Relaxed crystal structures

TiIrGe (F-43m), relaxed in r2SCAN:
{"group": "F-43m", "cell": {"a": 5.925}, "sites": [["Ti", "4a", 0, 0, 0], ["Ge", "4b", 0.5, 0.5, 0.5], ["Ir", "4c", 0.25, 0.25, 0.25]]}

Ti4Pt4Ge3Sb (P-43m), relaxed in r2SCAN:
{"group": "P-43m", "cell": {"a": 6.02}, "sites": [["Sb", "1a", 0, 0, 0], ["Ge", "3c", 0, 0.5, 0.5], ["Ti", "1b", 0.5, 0.5, 0.5], ["Ti", "3d", 0.5, 0, 0], ["Pt", "4e", 0.256, 0.256, 0.256]]}

Ti4IrPt3Ge4 (P-43m), relaxed in r2SCAN:
{"group": "P-43m", "cell": {"a": 5.944}, "sites": [["Ir", "1a", 0, 0, 0], ["Pt", "3c", 0, 0.5, 0.5], ["Ti", "4e", 0.2479, 0.2479, 0.2479], ["Ge", "4e", 0.7528, 0.7528, 0.7528]]}

TiNiGe (F-43m), relaxed in PBEsol:
{"group": "F-43m", "cell": {"a": 5.592}, "sites": [["Ti", "4a", 0, 0, 0], ["Ge", "4b", 0.5, 0.5, 0.5], ["Ni", "4c", 0.25, 0.25, 0.25]]}

Ti4Pt4AlGe3 (P-43m), relaxed in r2SCAN:
{"group": "P-43m", "cell": {"a": 5.961}, "sites": [["Al", "1a", 0, 0, 0], ["Ge", "3c", 0, 0.5, 0.5], ["Ti", "1b", 0.5, 0.5, 0.5], ["Ti", "3d", 0.5, 0, 0], ["Pt", "4e", 0.2493, 0.2493, 0.2493]]}

Ti8IrPt7Ge8 (F-43m), relaxed in r2SCAN:
{"group": "F-43m", "cell": {"a": 11.892}, "sites": [["Ir", "4a", 0, 0, 0], ["Pt", "4b", 0.5, 0.5, 0.5], ["Pt", "24g", -0.0008, 0.25, 0.25], ["Ti", "16e", 0.1239, 0.1239, 0.1239], ["Ti", "16e", 0.6251, 0.6251, 0.6251], ["Ge", "16e", 0.8764, 0.8764, 0.8764], ["Ge", "16e", 0.3747, 0.3747, 0.3747]]}

Ti16IrPt15Ge16 (I-43m), relaxed in r2SCAN:
{"group": "I-43m", "cell": {"a": 11.893}, "sites": [["Ir", "2a", 0, 0, 0], ["Pt", "6b", 0, 0.5, 0.5], ["Pt", "24g", 0.2501, 0.2501, -0.0005], ["Ti", "8c", 0.1237, 0.1237, 0.1237], ["Ti", "24g", 0.3749, 0.3749, 0.1252], ["Ge", "8c", 0.8763, 0.8763, 0.8763], ["Ge", "24g", 0.6249, 0.6249, 0.8746]]}

Ti8IrPt7Ge8 (Imm2), relaxed in r2SCAN:
{"group": "Imm2", "cell": {"a": 8.216, "b": 8.307, "c": 12.149}, "sites": [["Ti", "4c", 0.2193, 0, 0], ["Ti", "4c", 0.2506, 0, 0.4687], ["Ti", "4d", 0, 0.221, 0.2101], ["Ti", "4d", 0, 0.2523, 0.7116], ["Ir", "2a", 0, 0, 0.8393], ["Pt", "2a", 0, 0, 0.5879], ["Pt", "2b", 0, 0.5, 0.0955], ["Pt", "2b", 0, 0.5, 0.5952], ["Pt", "8e", 0.2439, 0.2448, 0.8479], ["Ge", "4c", 0.2461, 0, 0.226], ["Ge", "4c", 0.2604, 0, 0.7169], ["Ge", "4d", 0, 0.2456, 0.9853], ["Ge", "4d", 0, 0.2584, 0.4659]]}

Ti8IrPt7Ge8 (Pm), relaxed in r2SCAN:
{"group": "Pm", "cell": {"a": 6.389, "b": 7.756, "c": 7.516, "beta": 89.78}, "sites": [["Ti", "1a", 0.027, 0, 0.189], ["Ti", "1a", 0.5287, 0, 0.3231], ["Ti", "1b", 0.027, 0.5, 0.1855], ["Ti", "1b", 0.5246, 0.5, 0.3234], ["Ti", "2c", 0.461, 0.2451, 0.6843], ["Ti", "2c", 0.9653, 0.2488, 0.8198], ["Ir", "1a", 0.1406, 0, 0.5697], ["Pt", "1a", 0.6425, 0, 0.9396], ["Pt", "1b", 0.1425, 0.5, 0.567], ["Pt", "1b", 0.6414, 0.5, 0.9389], ["Pt", "2c", 0.3468, 0.2494, 0.0696], ["Pt", "2c", 0.8466, 0.2503, 0.4384], ["Ge", "1a", 0.2403, 0, 0.8816], ["Ge", "1a", 0.7488, 0, 0.6263], ["Ge", "1b", 0.2429, 0.5, 0.8813], ["Ge", "1b", 0.7397, 0.5, 0.6253], ["Ge", "2c", 0.2473, 0.2473, 0.3843], ["Ge", "2c", 0.7487, 0.2506, 0.1244]]}
